Relaxed crystal structures

LiFeSe2 (Pna21), relaxed in r2SCAN:
{"group": "Pna2_1", "cell": {"a": 6.87, "b": 8.222, "c": 6.572}, "sites": [["Li", "4a", 0.0857, 0.1207, 0], ["Fe", "4a", 0.0737, 0.6256, 0.0038], ["Se", "4a", 0.0643, 0.6131, 0.3641], ["Se", "4a", 0.0984, 0.1398, 0.3926]]}

LiFeSe2 (Pna21), relaxed in HSE06:
{"group": "Pna2_1", "cell": {"a": 6.898, "b": 8.275, "c": 6.584}, "sites": [["Li", "4a", 0.0859, 0.121, 0], ["Fe", "4a", 0.0738, 0.6257, 0.004], ["Se", "4a", 0.065, 0.6146, 0.3669], ["Se", "4a", 0.0968, 0.1382, 0.3919]]}

NaFeSe2 (Pna21), relaxed in r2SCAN:
{"group": "Pna2_1", "cell": {"a": 6.837, "b": 9.361, "c": 6.615}, "sites": [["Na", "4a", 0.0542, 0.1204, 0], ["Fe", "4a", 0.0665, 0.6258, 0.0347], ["Se", "4a", 0.0376, 0.5905, 0.387], ["Se", "4a", 0.1025, 0.1629, 0.441]]}

CuFeSe2 (P-42m), relaxed in r2SCAN:
{"group": "P-42m", "cell": {"a": 5.54, "c": 5.593}, "sites": [["Fe", "1a", 0, 0, 0], ["Fe", "1c", 0, 0, 0.5], ["Cu", "2e", 0.5, 0, 0], ["Se", "4n", 0.2474, 0.2474, 0.2536]]}

AgFeSe2 (Pna21), relaxed in r2SCAN:
{"group": "Pna2_1", "cell": {"a": 6.929, "b": 8.211, "c": 6.774}, "sites": [["Ag", "4a", 0.0869, 0.1225, 0], ["Fe", "4a", 0.0723, 0.6245, -0.0062], ["Se", "4a", 0.0622, 0.6098, 0.3431], ["Se", "4a", 0.102, 0.1417, 0.3867]]}

CuFeSe2 (Pna21), relaxed in r2SCAN:
{"group": "Pna2_1", "cell": {"a": 6.715, "b": 7.778, "c": 6.478}, "sites": [["Cu", "4a", 0.0851, 0.1242, 0], ["Fe", "4a", 0.0796, 0.6252, -0.0032], ["Se", "4a", 0.0809, 0.6252, 0.3644], ["Se", "4a", 0.0877, 0.1249, 0.3701]]}

AgFeSe2 (Pmc21), relaxed in r2SCAN:
{"group": "Pmc2_1", "cell": {"a": 3.941, "b": 7.175, "c": 6.791}, "sites": [["Fe", "2a", 0, 0.3371, 0], ["Ag", "2b", 0.5, 0.8214, 0.0162], ["Se", "2a", 0, 0.3666, 0.3467], ["Se", "2b", 0.5, 0.8266, 0.4007]]}

TlFeSe2 (Pna21), relaxed in r2SCAN:
{"group": "Pna2_1", "cell": {"a": 6.697, "b": 10.375, "c": 6.572}, "sites": [["Tl", "4a", 0.0058, 0.1233, 0], ["Fe", "4a", 0.0553, 0.6253, 0.0579], ["Se", "4a", 0.0337, 0.5735, 0.4086], ["Se", "4a", 0.1095, 0.1788, 0.481]]}

NaFeSe2 (Pmc21), relaxed in r2SCAN:
{"group": "Pmc2_1", "cell": {"a": 3.968, "b": 7.896, "c": 6.834}, "sites": [["Fe", "2a", 0, 0.3418, 0], ["Na", "2b", 0.5, 0.8238, -0.0021], ["Se", "2a", 0, 0.3959, 0.3374], ["Se", "2b", 0.5, 0.8152, 0.4222]]}

FeAuSe2 (Pna21), relaxed in r2SCAN:
{"group": "Pna2_1", "cell": {"a": 6.609, "b": 8.558, "c": 6.705}, "sites": [["Au", "4a", 0.0278, 0.2266, 0], ["Fe", "4a", 0.0726, 0.6363, -0.1139], ["Se", "4a", 0.0768, 0.5905, 0.2396], ["Se", "4a", 0.0696, 0.1098, 0.3301]]}

NaFeSe2 (C2/c), relaxed in r2SCAN:
{"group": "C2/c", "cell": {"a": 7.98, "b": 10.152, "c": 5.808, "beta": 123.1}, "sites": [["Na", "4e", 0, 0.3721, 0.25], ["Fe", "4e", 0, 0.994, 0.25], ["Se", "8f", 0.2026, 0.127, 0.1603]]}
